Relaxed crystal structures

V2MoRu (Fm-3m), relaxed in PBEsol:
{"group": "Fm-3m", "cell": {"a": 6}, "sites": [["V", "8c", 0.25, 0.25, 0.25], ["Mo", "4a", 0, 0, 0], ["Ru", "4b", 0.5, 0.5, 0.5]]}

Mo3Sn (Pm-3n), relaxed in r2SCAN+rVV10:
{"group": "Pm-3n", "cell": {"a": 5.08}, "sites": [["Mo", "6c", 0.25, 0, 0.5], ["Sn", "2a", 0, 0, 0]]}

Sc3Cu (Pnma), relaxed in r2SCAN+rVV10:
{"group": "Pnma", "cell": {"a": 6.224, "b": 8.79, "c": 6.05}, "sites": [["Sc", "4c", 0.0155, 0.25, 0.1109], ["Sc", "8d", 0.2127, 0.056, 0.7098], ["Cu", "4c", 0.4462, 0.25, 0.975]]}

Zr3Zn5 (Cmcm), relaxed in r2SCAN+rVV10:
{"group": "Cmcm", "cell": {"a": 8.834, "b": 6.773, "c": 9.212}, "sites": [["Zr", "4c", 0, 0.1446, 0.25], ["Zr", "8e", 0.2996, 0, 0], ["Zn", "4c", 0, 0.5438, 0.25], ["Zn", "8f", 0, 0.1774, 0.5486], ["Zn", "8g", 0.2095, 0.7989, 0.25]]}

Zr3Zn5 (P4/mmm), relaxed in r2SCAN+rVV10:
{"group": "P4/mmm", "cell": {"a": 3.024, "c": 14.873}, "sites": [["Zn", "1a", 0, 0, 0], ["Zn", "2h", 0.5, 0.5, 0.1033], ["Zr", "2g", 0, 0, 0.2382], ["Zn", "2h", 0.5, 0.5, 0.3679], ["Zr", "1b", 0, 0, 0.5]]}
